Relaxed structures from a DFT study of these cases:
- cleavage on the (0001) plane of SiC (P63mc); 4H polytype
- the (0001) surface of SiC (P63mc); 4H polytype, cut between atomic planes 1.89 Å apart, with Si outermost on one side and C on the other

They can include metastable forms, forms that only their symmetry keeps from distorting, and reference structures, such as a clean host or a free molecule. Many lattices were held, and may come from another functional. Learned potentials proposed many of the starting structures, and made any amorphous part.

A slab (8 C and 8 Si atoms), relaxed in r2SCAN with the first 4 atoms held:
16
Lattice="3.0765 0 0 1.5382 2.6643 0 0 0 30.8" pbc="T T F"
C 1.538 0.888 13.812
Si 0 0 14.436
C 0 0 16.323
Si 3.076 1.776 16.954
C 0 0 6.476
Si 3.076 1.776 6.825
C 3.076 1.776 8.827
Si 0 0 9.379
C 0 0 11.294
Si 1.538 0.888 11.908
C 3.076 1.776 18.858
Si 0 0 19.469
C 0 0 21.376
Si 1.538 0.888 21.99
C 1.538 0.888 23.924
Si 0 0 24.499

A slab (8 C and 8 Si atoms), relaxed in r2SCAN with the first 4 atoms held:
16
Lattice="3.0765 0 0 1.5382 2.6643 0 0 0 30.8" pbc="T T F"
C 0 0 13.798
Si 1.538 0.888 14.429
C 1.538 0.888 16.323
Si 0 0 16.947
C 1.538 0.888 6.432
Si 0 0 6.797
C 0 0 8.79
Si 3.076 1.776 9.379
C 3.076 1.776 11.293
Si 0 0 11.9
C 0 0 18.846
Si 3.076 1.776 19.466
C 3.076 1.776 21.374
Si 0 0 21.985
C 0 0 23.909
Si 1.538 0.888 24.424

A slab (8 C and 8 Si atoms, net moment 2 μB), relaxed in r2SCAN with the first 4 atoms held:
16
Lattice="3.0765 0 0 1.5382 2.6643 0 0 0 30.8" pbc="T T F"
C 1.538 0.888 13.812
Si 0 0 14.436
C 0 0 16.323
Si 3.076 1.776 16.954
C 0 0 6.413
Si 3.076 1.776 6.843
C 3.076 1.776 8.79
Si 0 0 9.393
C 0 0 11.288
Si 1.538 0.888 11.916
C 3.076 1.776 18.85
Si 0 0 19.473
C 0 0 21.364
Si 1.538 0.888 21.993
C 1.538 0.888 23.901
Si 0 0 24.516

A slab (8 C and 8 Si atoms, net moment 2 μB), relaxed in r2SCAN with the first 4 atoms held:
16
Lattice="3.0765 0 0 1.5382 2.6643 0 0 0 30.8" pbc="T T F"
C 0 0 13.798
Si 1.538 0.888 14.429
C 1.538 0.888 16.323
Si 0 0 16.947
C 1.538 0.888 6.409
Si 0 0 6.831
C 0 0 8.774
Si 3.077 1.776 9.388
C 3.077 1.776 11.288
Si 0 0 11.909
C 0 0 18.836
Si 3.077 1.776 19.467
C 3.077 1.776 21.362
Si 0 0 21.984
C 0 0 23.88
Si 1.538 0.888 24.492

A slab (32 C and 32 Si atoms, net moment 7.9 μB), relaxed in r2SCAN with the first 16 atoms held:
64
Lattice="6.1529 0 0 3.0765 5.3286 0 0 0 30.8" pbc="T T F"
C 0 0 13.798
C 3.076 0 13.798
C 1.538 2.664 13.798
C 4.615 2.664 13.798
Si 1.538 0.888 14.429
Si 4.615 0.888 14.429
Si 3.076 3.552 14.429
Si 6.153 3.552 14.429
C 1.538 0.888 16.323
C 4.615 0.888 16.323
C 3.076 3.552 16.323
C 6.153 3.552 16.323
Si 0 0 16.947
Si 3.076 0 16.947
Si 1.538 2.664 16.947
Si 4.615 2.664 16.947
C 1.538 0.888 6.409
C 4.615 0.888 6.409
C 3.076 3.552 6.409
C 6.153 3.552 6.409
Si 0 0 6.832
Si 3.076 0 6.832
Si 1.538 2.664 6.832
Si 4.615 2.664 6.832
C 0 0 8.774
C 3.076 0 8.774
C 1.538 2.664 8.774
C 4.615 2.664 8.774
Si 3.076 1.776 9.389
Si 6.153 1.776 9.389
Si 4.615 4.44 9.389
Si 7.691 4.44 9.389
C 3.076 1.776 11.288
C 6.153 1.776 11.288
C 4.615 4.44 11.288
C 7.691 4.44 11.288
Si 0 0 11.909
Si 3.076 0 11.909
Si 1.538 2.664 11.909
Si 4.615 2.664 11.909
C 0 0 18.836
C 3.076 0 18.836
C 1.538 2.664 18.836
C 4.615 2.664 18.836
Si 3.076 1.776 19.466
Si 6.153 1.776 19.466
Si 4.615 4.44 19.466
Si 7.691 4.44 19.466
C 3.076 1.776 21.362
C 6.153 1.776 21.362
C 4.615 4.44 21.362
C 7.691 4.44 21.362
Si 0 0 21.984
Si 3.076 0 21.984
Si 1.538 2.664 21.984
Si 4.615 2.664 21.984
C 0 0 23.88
C 3.076 0 23.88
C 1.538 2.664 23.88
C 4.615 2.664 23.88
Si 1.538 0.888 24.492
Si 4.615 0.888 24.492
Si 3.076 3.552 24.492
Si 6.153 3.552 24.492

A slab (32 C and 32 Si atoms), relaxed in r2SCAN with the first 16 atoms held:
64
Lattice="6.1529 0 0 3.0765 5.3286 0 0 0 30.8" pbc="T T F"
C 0 0 13.798
C 3.076 0 13.798
C 1.538 2.664 13.798
C 4.615 2.664 13.798
Si 1.538 0.888 14.429
Si 4.615 0.888 14.429
Si 3.076 3.552 14.429
Si 6.153 3.552 14.429
C 1.538 0.888 16.323
C 4.615 0.888 16.323
C 3.076 3.552 16.323
C 6.153 3.552 16.323
Si 0 0 16.947
Si 3.076 0 16.947
Si 1.538 2.664 16.947
Si 4.615 2.664 16.947
C 2.328 0.428 6.088
C 3.866 3.092 6.088
Si 2.332 2.202 6.263
Si 3.87 4.866 6.263
Si 5.25 2.293 7.035
Si 6.789 4.957 7.035
C 5.494 0.376 7.101
C 7.032 3.041 7.101
C 6.084 0.036 8.692
C 7.623 2.7 8.692
C 4.683 2.621 8.809
C 6.221 5.286 8.809
Si 3.092 1.764 9.303
Si 4.631 4.428 9.303
Si 6.173 1.761 9.481
Si 7.711 4.425 9.482
C 3.061 1.783 11.238
C 4.599 4.447 11.238
C 6.167 1.766 11.335
C 7.705 4.43 11.336
Si 3.066 0.005 11.89
Si 1.549 2.656 11.932
Si 4.604 2.668 11.891
Si 3.088 5.32 11.931
C 4.615 2.678 18.823
C 7.691 2.678 18.824
C 3.076 5.318 18.844
C 6.153 5.317 18.844
Si 3.076 1.774 19.424
Si 6.153 1.773 19.424
Si 4.615 4.447 19.512
Si 7.691 4.447 19.513
C 3.076 1.767 21.258
C 6.153 1.767 21.258
C 4.615 4.448 21.492
C 7.691 4.448 21.492
Si 1.538 2.591 21.933
Si 4.615 2.591 21.933
Si 3.076 0.075 22.074
Si 6.153 0.075 22.074
C 3.076 0.59 24.036
C 6.153 0.59 24.036
Si 1.538 1.718 24.092
Si 4.615 1.718 24.092
Si 3.076 4.251 24.867
Si 6.153 4.251 24.867
C 4.615 3.362 24.99
C 7.691 3.362 24.99

A slab (16 C and 16 Si atoms, net moment 4 μB), relaxed in r2SCAN with the first 8 atoms held:
32
Lattice="3.0765 0 0 0 5.3286 0 0 0 30.8" pbc="T T F"
C 0 0 13.798
C 1.538 2.664 13.798
Si 1.538 0.888 14.429
Si 0 3.552 14.429
C 1.538 0.888 16.323
C 0 3.552 16.323
Si 0 0 16.947
Si 1.538 2.664 16.947
C 1.538 0.888 6.409
C 0 3.552 6.409
Si 0 0 6.832
Si 1.538 2.664 6.832
C 0 0 8.774
C 1.538 2.664 8.774
Si 0 1.776 9.389
Si 1.538 4.44 9.389
C 0 1.776 11.288
C 1.538 4.44 11.288
Si 0 0 11.909
Si 1.538 2.664 11.909
C 0 0 18.836
C 1.538 2.664 18.836
Si 0 1.776 19.466
Si 1.538 4.44 19.466
C 0 1.776 21.362
C 1.538 4.44 21.362
Si 0 0 21.984
Si 1.538 2.664 21.984
C 0 0 23.88
C 1.538 2.664 23.88
Si 1.538 0.888 24.492
Si 0 3.552 24.492

A slab (16 C and 16 Si atoms), relaxed in r2SCAN with the first 8 atoms held:
32
Lattice="3.0765 0 0 0 5.3286 0 0 0 30.8" pbc="T T F"
C 3.076 0 13.798
C 1.538 2.664 13.798
Si 1.538 0.888 14.429
Si 3.076 3.552 14.429
C 1.538 0.888 16.323
C 3.076 3.552 16.323
Si 3.076 0 16.947
Si 1.538 2.664 16.947
C 1.538 1.793 6.087
Si 3.076 0.91 6.255
Si 1.538 3.392 7.031
C 3.076 4.562 7.102
C 3.076 5.242 8.693
C 1.538 2.737 8.808
Si 3.076 1.788 9.298
Si 1.538 4.457 9.479
C 3.076 1.754 11.239
C 1.538 4.453 11.336
Si 3.076 0.009 11.929
Si 1.538 2.648 11.887
C 3.076 0.003 18.839
C 1.538 2.668 18.836
Si 3.076 1.778 19.464
Si 1.538 4.444 19.471
C 3.076 1.777 21.365
C 1.538 4.446 21.364
Si 1.538 2.685 21.968
Si 3.076 5.308 22.033
C 1.538 2.662 23.911
C 3.076 5.28 23.925
Si 3.076 1.716 24.118
Si 1.538 4.451 24.839

A slab (32 C and 32 Si atoms), relaxed in r2SCAN with the first 20 atoms held:
64
Lattice="6.1529 0 0 3.0765 5.3286 0 0 0 32.6" pbc="T T F"
Si 3.076 1.777 13.805
Si 6.153 1.777 13.805
Si 4.614 4.441 13.805
Si 7.691 4.441 13.805
C 3.076 1.777 15.7
C 6.153 1.777 15.7
C 4.614 4.441 15.7
C 7.691 4.441 15.7
Si 0 0 16.323
Si 3.076 0 16.323
Si 1.538 2.665 16.323
Si 4.614 2.665 16.323
C 0 0 18.211
C 3.076 0 18.211
C 1.538 2.665 18.211
C 4.614 2.665 18.211
Si 1.538 0.889 18.842
Si 4.614 0.889 18.842
Si 3.076 3.553 18.842
Si 6.153 3.553 18.842
Si 7.691 4.441 7.25
C 7.691 2.769 8.142
C 6.243 5.277 8.142
C 9.139 5.277 8.142
C 4.614 2.665 8.215
Si 1.538 0.889 8.519
Si 4.614 1 8.839
Si 3.173 3.497 8.839
Si 6.056 3.497 8.839
C 1.538 0.888 10.546
C 4.614 0.884 10.715
C 3.072 3.555 10.715
C 6.157 3.555 10.715
Si 0.01 0.006 11.272
Si 3.066 0.006 11.272
Si 1.538 2.653 11.272
Si 4.614 2.665 11.316
C 0.008 0.005 13.173
C 3.068 0.005 13.173
C 1.538 2.655 13.173
C 4.614 2.665 13.195
C 1.539 0.889 20.739
C 4.613 0.889 20.739
C 3.076 3.551 20.739
C 6.153 3.553 20.745
Si 0 0 21.355
Si 4.615 2.665 21.361
Si 7.69 2.665 21.361
Si 6.153 5.328 21.361
C 0 0 23.22
C 4.618 2.667 23.265
C 7.687 2.667 23.264
C 6.153 5.325 23.264
Si 3.076 1.777 23.8
Si 6.153 1.731 23.926
Si 4.575 4.464 23.926
Si 7.731 4.464 23.926
C 3.076 1.777 25.776
C 6.153 1.785 25.786
C 4.622 4.436 25.786
C 7.683 4.436 25.786
Si 4.67 2.697 25.991
Si 7.635 2.697 25.991
Si 6.153 5.264 25.991
